Relaxed surfaces of CdTa2N3 (P63/mcm)

Miller indices refer to the conventional cell with roughly a = 5.4 Å, c = 10.7 Å. A slab's termination, or an adsorbate's site, needn't be the most stable one. Unless it was free, the lattice is the bulk crystal's, which may come from another functional.

A (10-13) slab (16 Cd, 48 N and 32 Ta atoms), relaxed in r2SCAN with the first 36 atoms held:
96
Lattice="5.3499 0 0 2.6749 17.6594 0 0 0 26.1263" pbc="T T F"
Ta 6.224 8.686 11.022
N 1.842 10.643 11.182
Cd 2.675 12.797 11.261
N 3.685 14.871 11.403
N 0.832 1.367 11.531
Ta 4.449 16.92 11.489
Ta 5.35 3.36 11.737
N 4.517 5.353 11.942
Ta 3.576 7.459 11.985
N 4.34 9.508 12.071
Cd 5.35 11.582 12.213
N 6.182 13.736 12.292
Ta 7.151 15.693 12.451
N 6.182 17.649 12.611
Cd 2.675 2.144 12.69
N 1.665 4.218 12.832
Ta 6.25 6.267 12.918
N 1.842 8.373 12.96
Ta 2.675 10.366 13.166
N 3.507 12.359 13.371
Ta 4.449 14.465 13.414
N 3.685 16.514 13.5
Cd 5.35 0.929 13.642
N 4.517 3.083 13.721
Ta 3.549 5.04 13.88
N 4.517 6.996 14.04
Cd 5.35 9.151 14.119
N 6.36 11.224 14.261
Ta 7.124 13.274 14.347
N 6.182 15.379 14.389
Ta 5.35 17.372 14.595
N 1.842 1.706 14.8
Ta 0.901 3.812 14.843
N 1.665 5.861 14.929
Cd 2.675 7.935 15.071
N 3.507 10.089 15.15
Cd 4.805 5.898 7.124
Cd 4.613 8.573 7.185
Cd 5.183 16.324 7.16
N 3.772 3.906 7.261
Cd 2.327 14.99 7.692
N 0.941 2.071 7.758
Ta 0.148 0.276 7.912
N 1.647 5.98 7.931
Ta 1.961 4.07 7.988
N 4.671 10.538 8.057
N 7.187 12.538 8.211
Ta 3.752 12.288 8.371
N 4.435 14.187 8.516
N 3.719 0.866 8.644
Ta 4.499 2.859 8.756
N 1.814 9.082 9.04
Ta 2.535 7.259 9.182
Ta 6.394 10.99 9.188
N 3.603 17.361 9.553
Ta 1.975 1.655 9.666
N 0.823 3.586 9.845
N 4.362 7.883 10.013
Ta 3.636 9.887 10.066
N 4.677 12.048 10.154
Ta 5.191 14.319 10.31
Cd 2.933 4.74 10.48
N 6.194 16.039 10.506
Ta 4.444 0.319 10.631
N 3.735 2.393 10.726
N 1.79 6.753 10.958
Ta 4.587 12.065 15.301
N 3.607 13.987 15.361
N 4.284 0.637 15.648
Ta 3.597 2.76 15.739
N 4.493 4.676 15.849
Cd 7.669 15.997 15.881
Ta 5.407 6.416 16.048
N 6.169 8.728 16.152
Ta 1.79 10.847 16.285
N 6.394 12.854 16.318
N 4.476 17.178 16.443
Ta 0.789 1.529 16.735
N 1.818 3.238 16.748
Ta 4.478 9.792 17.124
Ta 2.876 13.473 17.13
N 3.635 7.901 17.247
N 3.625 11.653 17.284
Ta 3.384 0.352 17.746
N 4.389 2.069 17.69
N 6.246 6.537 17.809
Ta 1.791 8.257 17.809
N 6.159 10.054 18.29
Ta 3.395 16.532 18.295
N 3.832 14.691 18.457
N 1.664 0.746 18.561
Cd 1.65 4.568 18.651
N 6.941 16.794 18.986
Cd 6.02 14.698 19.093
Cd 6.292 12.012 19.186
Cd 4.258 3.751 19.266

A (10-13) slab (16 Cd, 48 N and 32 Ta atoms), relaxed in r2SCAN with the first 36 atoms held:
96
Lattice="5.3499 0 0 2.6749 17.6594 0 0 0 27.079" pbc="T T F"
N 3.507 12.359 11.466
Ta 4.449 14.465 11.508
N 3.685 16.514 11.595
Cd 5.35 0.929 11.737
N 4.517 3.083 11.816
Ta 3.549 5.04 11.975
N 4.517 6.996 12.134
Cd 5.35 9.151 12.213
N 6.36 11.224 12.355
Ta 7.124 13.274 12.442
N 6.182 15.379 12.484
Ta 5.35 17.372 12.69
N 1.842 1.706 12.895
Ta 0.901 3.812 12.937
N 1.665 5.861 13.024
Cd 2.675 7.935 13.166
N 3.507 10.089 13.245
Ta 4.476 12.046 13.404
N 3.507 14.003 13.563
Cd 2.675 16.157 13.642
N 4.34 0.571 13.784
Ta 3.576 2.621 13.871
N 4.517 4.726 13.913
Ta 5.35 6.719 14.119
N 6.182 8.712 14.324
Ta 1.774 10.818 14.366
N 6.36 12.868 14.453
Cd 5.35 14.941 14.595
N 4.517 17.096 14.674
Ta 0.874 1.393 14.833
N 1.842 3.35 14.992
Cd 2.675 5.504 15.071
N 3.685 7.577 15.213
Ta 4.449 9.627 15.3
N 3.507 11.733 15.342
Ta 2.675 13.726 15.547
Cd 3.733 15.331 6.514
N 3.392 17.595 7.599
Cd 5.472 6.193 7.767
Ta 1.423 1.845 7.894
N 0.669 3.637 8.04
Cd 2.454 12.758 8.036
N 3.305 1.745 8.17
N 6.178 16.045 8.572
Ta 4.405 0.171 8.666
Ta 5.349 14.257 8.821
Cd 4.894 11.412 8.949
N 1.956 6.915 9.132
Ta 6.264 8.702 9.393
N 1.751 10.505 9.418
N 3.59 14.913 9.581
Ta 4.369 16.876 9.614
N 0.74 1.404 9.685
Ta 5.54 3.721 9.94
N 4.557 5.424 10.037
N 4.442 9.289 10.029
Ta 3.659 7.296 10.099
Cd 2.864 2.301 10.467
N 6.22 13.705 10.486
Ta 7.19 15.666 10.554
N 6.115 17.654 10.691
N 1.777 4.256 10.977
Ta 0.989 6.289 11.013
N 1.902 8.405 11.124
Ta 2.56 10.609 11.195
N 7.2 15.75 15.73
Ta 3.607 0.148 15.802
N 4.367 2.175 15.834
N 6.179 6.453 16.041
Ta 1.945 8.399 16.228
N 6.315 10.315 16.312
N 4.295 14.626 16.592
Ta 2.587 2.801 16.707
Ta 3.611 16.747 16.69
N 1.802 1.011 16.79
Cd 4.982 12.298 16.843
Ta 4.495 7.179 17.136
N 3.779 9.149 17.274
N 7.129 13.541 17.385
Ta 6.136 15.549 17.729
N 7.209 17.272 17.706
Ta 1.954 5.99 17.894
N 1.712 4.076 17.965
Ta 5.643 9.771 18.084
N 6.356 7.919 18.178
N 4.413 16.053 18.621
Cd 4.827 4.184 18.733
Ta 3.401 14.366 18.693
Cd 4.62 1.469 18.774
N 3.72 6.29 18.795
Ta 6.106 12.847 19.225
N 6.584 11.004 19.401
N 7.02 14.727 19.512
N 4.296 13.103 19.882
Cd 3.693 8.179 20.028
Cd 3.411 10.935 19.96

A (10-11) slab (12 Cd, 36 N and 24 Ta atoms), relaxed in r2SCAN with the first 29 atoms held:
72
Lattice="5.3499 0 0 2.6749 11.8375 0 0 0 28.2126" pbc="T T F"
N 0.832 0.67 11.714
Ta 3.576 5.094 11.823
N 6.36 9.491 11.998
Cd 2.675 1.99 12.164
N 1.842 6.366 12.236
Ta 4.476 10.717 12.519
N 4.517 3.23 12.802
Cd 5.35 7.606 12.874
N 3.685 0.105 13.04
Ta 6.25 4.502 13.215
N 3.507 8.926 13.324
Ta 5.35 1.385 13.585
N 4.517 5.682 13.845
Ta 7.124 10.106 13.954
N 1.665 2.665 14.129
Cd 2.675 7.002 14.295
N 3.507 11.378 14.367
Ta 3.549 3.891 14.651
N 6.182 8.242 14.934
Cd 2.675 0.781 15.006
N 1.665 5.117 15.172
Ta 4.449 9.514 15.347
N 4.517 2.101 15.456
Ta 5.35 6.397 15.717
N 6.182 10.694 15.977
Ta 0.901 3.281 16.086
N 3.685 7.677 16.261
Cd 5.35 0.176 16.427
N 4.517 4.553 16.499
Cd 5.305 5.134 7.182
N 3.624 2.201 7.539
Cd 3.267 9.967 7.786
Ta 4.587 0.755 8.433
N 1.862 4.845 8.67
Cd 5.477 8.554 8.664
N 1.011 1.693 8.785
Ta 2.634 2.944 8.933
Ta 3.348 6.157 9.118
N 6.137 10.921 9.105
N 1.838 7.482 9.727
Ta 4.443 11.81 9.843
N 4.332 4.556 9.862
N 3.522 1.379 10.118
Ta 6.245 5.681 10.45
Cd 5.394 2.74 10.57
N 3.526 10.076 10.642
N 4.313 6.926 10.848
Ta 7.099 11.299 11.082
N 1.8 3.967 11.335
Ta 2.667 8.405 11.304
Ta 7.219 8.875 16.742
N 1.787 1.514 16.985
N 3.657 10.054 17.269
Ta 3.583 2.699 17.404
N 6.146 7.094 17.515
Cd 2.928 5.822 17.55
Ta 5.371 11.03 17.899
N 1.784 3.798 18.022
Ta 4.344 8.293 18.23
N 4.28 0.767 18.348
N 6.197 9.454 18.649
Ta 0.78 1.994 18.831
N 1.789 0.18 19.413
N 4.306 3.056 19.427
Ta 1.786 7.648 19.382
Ta 2.538 4.195 19.823
N 3.368 8.634 19.913
Ta 3.301 1.268 20.042
Cd 4.918 5.675 20.219
N 1.737 5.905 20.37
Cd 2.596 10.8 20.513
N 1.809 2.593 20.596

A (0001) slab (4 Cd, 12 N and 8 Ta atoms), relaxed in r2SCAN with the first 12 atoms held:
24
Lattice="5.3499 0 0 -2.6749 4.6331 0 0 0 24.4021" pbc="T T F"
N 1.665 0 10.114
N -0.832 1.442 10.114
N 1.842 3.191 10.114
Ta 0 0 11.506
Cd 2.675 1.544 11.506
Cd 0 3.089 11.506
N 3.685 0 12.897
N 0.832 1.442 12.897
N -1.842 3.191 12.897
Ta 1.801 0 14.229
Ta -0.901 1.56 14.229
Ta 1.774 3.073 14.229
N 1.759 0 7.672
N -0.879 1.523 7.672
N 1.796 3.11 7.672
Ta 3.549 0 8.629
Ta 0.9 1.559 8.629
Ta -1.775 3.074 8.629
N 3.631 0 15.509
N 0.859 1.488 15.509
N -1.816 3.145 15.509
Ta 0 0 16.482
Cd 2.675 1.544 17.945
Cd 0 3.089 17.945

A (20-21) slab (20 Cd, 60 N and 40 Ta atoms), relaxed in r2SCAN with the first 49 atoms held:
120
Lattice="5.3499 0 0 2.6749 22.2735 0 0 0 27.9173" pbc="T T F"
N 4.34 16.379 11.705
Cd 5.35 9.37 11.793
N 0.832 2.339 11.982
N 3.507 10.752 11.982
Ta 6.224 17.682 11.982
Cd 2.675 3.721 12.171
N 4.34 18.985 12.259
Ta 1.774 12.03 12.375
N 3.507 13.358 12.537
Ta 2.675 20.346 12.549
N 4.517 5.06 12.561
Ta 0.901 6.388 12.722
N 6.36 21.707 12.838
Cd 5.35 14.697 12.926
Ta 1.801 0.736 13.115
N 4.517 7.667 13.115
N 7.192 16.079 13.115
Cd 2.675 9.049 13.304
N 3.685 2.039 13.392
Ta 3.576 17.358 13.508
Ta 5.35 3.4 13.682
N 6.182 10.388 13.693
N 7.192 18.685 13.67
Ta 4.449 11.716 13.855
N 1.665 4.761 13.971
Cd 5.35 20.025 14.059
Ta 3.549 6.064 14.248
N 6.182 12.994 14.248
N 3.507 21.407 14.248
Cd 2.675 14.376 14.437
N 1.665 7.367 14.525
Ta 4.449 0.412 14.641
N 0.832 1.739 14.803
Ta 5.35 8.727 14.814
N 4.517 15.715 14.826
Ta 6.25 17.043 14.988
N 3.685 10.088 15.104
Cd 2.675 3.079 15.192
N 4.517 4.461 15.381
Ta 1.801 11.391 15.381
N 4.517 18.322 15.381
Cd 2.675 19.704 15.57
N 3.685 12.694 15.658
Ta 0.901 5.739 15.774
N 4.517 7.067 15.935
Ta 5.35 14.055 15.947
N 6.182 21.043 15.959
Ta 1.774 0.097 16.121
N 7.015 15.415 16.237
Cd 5.433 6.078 6.657
N 3.588 2.803 7.559
Cd 5.263 11.556 7.74
N 1.856 5.64 8.196
Ta 3.273 6.976 8.417
N 1.864 8.447 8.648
Ta 4.575 1.605 8.743
Ta 2.6 3.786 8.785
Cd 5.207 16.471 8.83
Cd 3.158 21.17 8.754
N 0.983 2.606 8.876
N 3.472 11.169 9.276
N 4.361 5.687 9.477
Ta 2.018 12.51 9.549
N 3.442 0.146 9.764
Ta 0.855 6.908 9.798
N 3.481 13.904 9.815
Cd 5.468 20.127 9.826
N 4.33 8.225 9.915
Ta 2.717 9.464 10.033
Ta 1.748 1.165 10.311
N 3.501 2.611 10.264
N 7.216 16.615 10.402
Cd 5.4 4.025 10.452
N 6.34 11.062 10.56
Ta 3.369 17.95 10.652
Ta 4.459 12.306 10.903
N 1.762 5.456 11.02
N 6.367 13.626 11.035
N 7.231 19.313 10.988
Ta 2.662 14.974 11.198
Ta 3.556 6.655 11.296
N 1.814 7.978 11.419
N 3.511 21.962 11.479
Ta 4.432 0.979 11.616
N 3.541 1.329 16.469
N 6.086 9.81 16.47
Ta 3.539 16.704 16.51
Cd 2.823 8.613 16.638
Ta 4.444 11.191 16.809
Cd 5.388 2.69 16.867
N 7.042 17.935 16.872
N 1.773 4.188 17.015
N 6.163 12.407 17.064
Ta 3.571 5.457 17.199
Ta 5.395 19.151 17.215
N 3.7 20.735 17.393
N 1.742 6.691 17.528
N 4.556 15.037 17.503
Ta 7.152 22.003 17.587
Ta 6.025 16.287 17.839
N 1.036 0.977 17.997
N 4.57 17.688 18.135
Ta 1.88 10.97 18.218
Ta 2.71 2.267 18.357
N 4.274 3.799 18.474
N 3.525 11.816 18.516
N 6.192 20.351 18.624
Ta 0.785 5.085 18.696
Cd 2.67 14.111 18.71
Cd 4.941 8.792 18.785
Ta 4.715 21.657 18.912
N 4.288 6.318 19.068
N 3.51 0.779 19.23
Ta 2.456 7.497 19.185
N 1.645 9.279 19.336
N 1.807 3.422 19.712
Ta 3.258 4.776 20.045
Cd 2.664 19.964 20.15
N 1.787 6.091 20.346
Cd 5.393 3.228 21.299
